Relaxed point defects in LuHo2Ru2Si3 (Cmcm)

Each is one defect in a periodic cell, named by the atoms that it adds and removes. Nearby atoms may have rearranged, and its site needn't be the most stable one. Unless it was free, the lattice is the bulk crystal's, which may come from another functional.

One Ho vacancy (Ho19Lu10Ru20Si30), relaxed in r2SCAN:
79
Lattice="0 -10.5918 0 -10.3634 5.2959 0 0 0 -13.5764" pbc="T T T"
Si 0 -9.376 -13.053
Si -6.251 -3.98 -13.013
Si -2.043 -4.012 -13.047
Si -8.321 1.284 -13.047
Si -4.113 1.316 -13.013
Ru -2.029 -8.299 -12.459
Ru -8.334 -3.003 -12.459
Ru -4.136 -3.04 -12.469
Ru 0 -2.954 -12.491
Ru -6.227 2.256 -12.469
Ho -8.288 -6.107 -12.018
Ho -4.18 -6.113 -12.015
Ho -6.184 -0.818 -12.015
Ho -2.076 -0.811 -12.018
Lu 0 -8.989 -10.234
Si -6.247 -7.147 -10.172
Si -2.124 -7.13 -10.188
Lu -6.193 -3.774 -10.163
Lu -2.048 -3.823 -10.214
Si -4.116 -1.851 -10.172
Si 0 -1.867 -10.188
Si -8.239 -1.834 -10.188
Lu -8.316 1.473 -10.214
Lu -4.171 1.522 -10.163
Ho 0 -6.128 -8.366
Ho -8.306 -6.116 -8.348
Ho -4.146 -6.115 -8.346
Ho -6.217 -0.819 -8.346
Ho -2.058 -0.82 -8.348
Ru -2.08 -8.332 -7.898
Ru 0 -3.054 -7.91
Ru -8.284 -3.036 -7.898
Ru -4.146 -3.039 -7.891
Ru -6.217 2.257 -7.891
Si 0 -9.327 -7.355
Si -6.216 -4.046 -7.32
Si -2.074 -4.046 -7.34
Si -8.289 1.25 -7.34
Si -4.147 1.25 -7.32
Si -6.224 -6.554 -6.25
Si -4.14 -1.258 -6.25
Si -2.074 -6.561 -6.241
Si -8.289 -1.265 -6.241
Si 0 -1.27 -6.248
Ru -4.153 -7.559 -5.683
Ru 0 -7.558 -5.687
Ru -6.211 -2.263 -5.683
Ru -2.07 -2.266 -5.686
Ru -8.294 3.03 -5.686
Ho -8.299 -4.471 -5.238
Ho -4.138 -4.485 -5.231
Ho 0 -4.492 -5.237
Ho -6.225 0.81 -5.231
Ho -2.064 0.825 -5.238
Si 0 -8.74 -3.393
Lu -6.218 -6.827 -3.396
Lu -2.081 -6.811 -3.367
Si -6.221 -3.462 -3.395
Si -2.067 -3.479 -3.386
Lu -8.282 -1.515 -3.367
Lu -4.146 -1.531 -3.396
Lu 0 -1.545 -3.39
Si -8.296 1.817 -3.386
Si -4.142 1.834 -3.395
Ho -8.283 -4.485 -1.56
Ho -2.08 0.811 -1.56
Ho -4.151 -4.462 -1.535
Ho 0 -4.506 -1.487
Ho -6.212 0.834 -1.535
Ru 0 -7.586 -1.075
Ru -4.13 -7.53 -1.11
Ru -6.233 -2.234 -1.11
Ru -2.075 -2.232 -1.123
Ru -8.289 3.064 -1.123
Si -6.216 -6.555 -0.548
Si -2.027 -6.518 -0.49
Si -4.147 -1.259 -0.548
Si -8.337 -1.222 -0.49
Si 0 -1.223 -0.541

One Lu vacancy (Ho20Lu9Ru20Si30), relaxed in r2SCAN:
79
Lattice="0 -10.5918 0 -10.3634 5.2959 0 0 0 -13.5764" pbc="T T T"
Si -6.191 -4.065 -13.046
Si -2.064 -4.059 -13.034
Si -8.299 1.237 -13.034
Si -4.172 1.231 -13.046
Si 0 -9.236 -12.88
Ru -2.124 -8.312 -12.506
Ru 0 -3.07 -12.471
Ru -8.239 -3.016 -12.506
Ru -4.123 -3.045 -12.462
Ru -6.24 2.251 -12.462
Ho -4.116 -6.151 -12.017
Ho 0 -6.227 -11.977
Ho -8.357 -6.054 -11.982
Ho -6.248 -0.855 -12.017
Ho -2.006 -0.758 -11.982
Si -1.987 -7.504 -10.182
Si -6.246 -7.031 -10.182
Lu -6.043 -3.811 -10.182
Lu -2.155 -3.742 -10.182
Si -8.377 -2.208 -10.182
Si 0 -2.001 -10.182
Si -4.117 -1.735 -10.182
Lu -4.32 1.484 -10.182
Lu -8.209 1.554 -10.182
Ho 0 -6.227 -8.388
Ho -8.357 -6.054 -8.383
Ho -2.006 -0.758 -8.383
Ho -4.116 -6.151 -8.347
Ho -6.248 -0.855 -8.347
Ru -2.124 -8.312 -7.859
Ru 0 -3.07 -7.894
Ru -8.239 -3.016 -7.859
Ru -4.123 -3.045 -7.902
Ru -6.24 2.251 -7.902
Si 0 -9.236 -7.485
Si -6.191 -4.065 -7.319
Si -2.064 -4.059 -7.331
Si -8.299 1.237 -7.331
Si -4.172 1.231 -7.319
Si -6.23 -6.549 -6.266
Si -4.134 -1.253 -6.266
Si 0 -1.3 -6.257
Si -2.077 -6.556 -6.228
Si -8.287 -1.26 -6.228
Ru -4.161 -7.566 -5.677
Ru 0 -7.569 -5.692
Ru -6.202 -2.27 -5.677
Ru -2.068 -2.267 -5.693
Ru -8.296 3.029 -5.693
Ho -8.309 -4.483 -5.251
Ho -2.054 0.813 -5.251
Ho -4.137 -4.49 -5.235
Ho 0 -4.5 -5.237
Ho -6.227 0.806 -5.235
Si 0 -8.77 -3.394
Lu -6.214 -6.825 -3.394
Lu -2.088 -6.845 -3.394
Si -6.216 -3.492 -3.394
Si -2.068 -3.464 -3.394
Lu -8.275 -1.55 -3.394
Lu -4.149 -1.529 -3.394
Lu 0 -1.529 -3.394
Si -8.296 1.832 -3.394
Si -4.148 1.804 -3.394
Ho -4.137 -4.49 -1.553
Ho 0 -4.5 -1.552
Ho -6.227 0.806 -1.553
Ho -8.309 -4.483 -1.537
Ho -2.054 0.813 -1.537
Ru -4.161 -7.566 -1.111
Ru 0 -7.569 -1.096
Ru -6.202 -2.27 -1.111
Ru -2.068 -2.267 -1.095
Ru -8.296 3.029 -1.095
Si -2.077 -6.556 -0.56
Si -8.287 -1.26 -0.56
Si -6.23 -6.549 -0.522
Si -4.134 -1.253 -0.522
Si 0 -1.3 -0.531

One Ru vacancy (Ho20Lu10Ru19Si30), relaxed in r2SCAN:
79
Lattice="0 -10.5918 0 -10.3634 5.2959 0 0 0 -13.5764" pbc="T T T"
Si 0 -9.331 -13.043
Si -6.217 -4.037 -13.034
Si -2.072 -4.046 -13.033
Si -8.292 1.249 -13.033
Si -4.146 1.259 -13.034
Ru -2.074 -8.333 -12.471
Ru -8.29 -3.037 -12.471
Ru -4.142 -3.043 -12.466
Ru 0 -3.042 -12.467
Ru -6.222 2.252 -12.466
Ho -8.287 -6.11 -12.024
Ho -4.147 -6.112 -12.022
Ho 0 -6.112 -12.015
Ho -6.216 -0.816 -12.022
Ho -2.076 -0.814 -12.024
Lu 0 -9.068 -10.195
Si -6.218 -7.123 -10.181
Si -2.076 -7.121 -10.186
Lu -6.215 -3.771 -10.186
Lu -2.067 -3.765 -10.182
Si -8.287 -1.825 -10.186
Si -4.145 -1.828 -10.181
Si 0 -1.819 -10.186
Lu -8.297 1.531 -10.182
Lu -4.148 1.525 -10.186
Ho 0 -6.155 -8.279
Ho -8.29 -6.124 -8.336
Ho -4.148 -6.115 -8.342
Ho -6.215 -0.819 -8.342
Ho -2.074 -0.828 -8.336
Ru -2.092 -8.343 -7.919
Ru -8.272 -3.047 -7.919
Ru -4.146 -3.027 -7.886
Ru 0 -2.996 -7.879
Ru -6.217 2.269 -7.886
Si 0 -9.225 -7.357
Si -6.202 -4.062 -7.324
Si -2.064 -4.033 -7.331
Si -4.162 1.234 -7.324
Si -8.299 1.263 -7.331
Si -2.057 -6.535 -6.273
Si -8.306 -1.239 -6.273
Si -6.205 -6.56 -6.235
Si -4.158 -1.264 -6.235
Si 0 -1.238 -6.208
Ru -4.101 -7.569 -5.694
Ru -6.263 -2.273 -5.694
Ru -2.078 -2.25 -5.674
Ru -8.286 3.045 -5.674
Ho -8.339 -4.458 -5.241
Ho -4.13 -4.486 -5.235
Ho 0 -4.475 -5.223
Ho -6.233 0.81 -5.235
Ho -2.024 0.837 -5.241
Lu -6.214 -6.831 -3.395
Lu -2.12 -6.838 -3.362
Si -6.205 -3.505 -3.407
Si -2.067 -3.47 -3.386
Lu -8.243 -1.542 -3.362
Lu -4.149 -1.535 -3.395
Lu 0 -1.512 -3.375
Si -8.297 1.826 -3.386
Si -4.158 1.791 -3.407
Si 0 -8.842 -3.286
Ho 0 -4.497 -1.552
Ho -8.272 -4.499 -1.546
Ho -4.15 -4.483 -1.546
Ho -6.214 0.813 -1.546
Ho -2.092 0.797 -1.546
Ru -4.136 -7.553 -1.113
Ru 0 -7.53 -1.081
Ru -6.228 -2.257 -1.113
Ru -2.074 -2.264 -1.099
Ru -8.29 3.032 -1.099
Si -6.215 -6.564 -0.54
Si -2.072 -6.541 -0.523
Si -4.148 -1.268 -0.54
Si 0 -1.261 -0.535
Si -8.291 -1.245 -0.523

One Si vacancy (Ho20Lu10Ru20Si29), relaxed in r2SCAN:
79
Lattice="0 -10.5918 0 -10.3634 5.2959 0 0 0 -13.5764" pbc="T T T"
Si 0 -9.363 -13.031
Si -6.221 -4.044 -13.034
Si -2.108 -4.046 -13.03
Si -8.255 1.25 -13.03
Si -4.143 1.252 -13.034
Ru 0 -3.105 -12.57
Ru -2.067 -8.354 -12.464
Ru -8.296 -3.058 -12.464
Ru -4.157 -3.034 -12.478
Ru -6.206 2.262 -12.478
Ho -8.3 -6.125 -12.057
Ho -2.064 -0.83 -12.057
Ho -4.153 -6.098 -12.01
Ho 0 -6.095 -12.028
Ho -6.211 -0.802 -12.01
Lu 0 -8.956 -10.182
Si -6.274 -7.15 -10.182
Si -2.086 -7.079 -10.182
Lu -6.236 -3.755 -10.182
Lu -1.865 -3.712 -10.182
Si -4.09 -1.854 -10.182
Si -8.277 -1.783 -10.182
Lu -4.128 1.541 -10.182
Lu -8.498 1.584 -10.182
Ho -4.153 -6.098 -8.354
Ho -6.211 -0.802 -8.354
Ho -8.3 -6.125 -8.308
Ho 0 -6.095 -8.337
Ho -2.064 -0.83 -8.308
Ru -2.067 -8.354 -7.901
Ru -8.296 -3.058 -7.901
Ru -4.157 -3.034 -7.887
Ru -6.206 2.262 -7.887
Ru 0 -3.105 -7.795
Si 0 -9.363 -7.333
Si -6.221 -4.044 -7.331
Si -2.108 -4.046 -7.335
Si -8.255 1.25 -7.335
Si -4.143 1.252 -7.331
Si -6.209 -6.551 -6.253
Si -2.072 -6.567 -6.254
Si -8.292 -1.271 -6.254
Si -4.155 -1.255 -6.253
Si 0 -1.249 -6.237
Ru -4.143 -7.554 -5.689
Ru 0 -7.565 -5.689
Ru -6.221 -2.258 -5.689
Ru -2.083 -2.252 -5.675
Ru -8.28 3.044 -5.675
Ho 0 -4.476 -5.251
Ho -8.286 -4.482 -5.233
Ho -4.145 -4.486 -5.234
Ho -6.219 0.81 -5.234
Ho -2.078 0.814 -5.233
Si 0 -8.784 -3.394
Lu -6.219 -6.833 -3.394
Lu -2.06 -6.829 -3.394
Si -6.218 -3.472 -3.394
Si -2.075 -3.482 -3.394
Lu -8.303 -1.533 -3.394
Lu -4.144 -1.537 -3.394
Lu 0 -1.533 -3.394
Si -8.288 1.814 -3.394
Si -4.145 1.824 -3.394
Ho -8.286 -4.482 -1.556
Ho -4.145 -4.486 -1.554
Ho -6.219 0.81 -1.554
Ho -2.078 0.814 -1.556
Ho 0 -4.476 -1.538
Ru -4.143 -7.554 -1.099
Ru 0 -7.565 -1.099
Ru -6.221 -2.258 -1.099
Ru -2.083 -2.252 -1.113
Ru -8.28 3.044 -1.113
Si 0 -1.249 -0.551
Si -6.209 -6.551 -0.536
Si -2.072 -6.567 -0.535
Si -8.292 -1.271 -0.535
Si -4.155 -1.255 -0.536
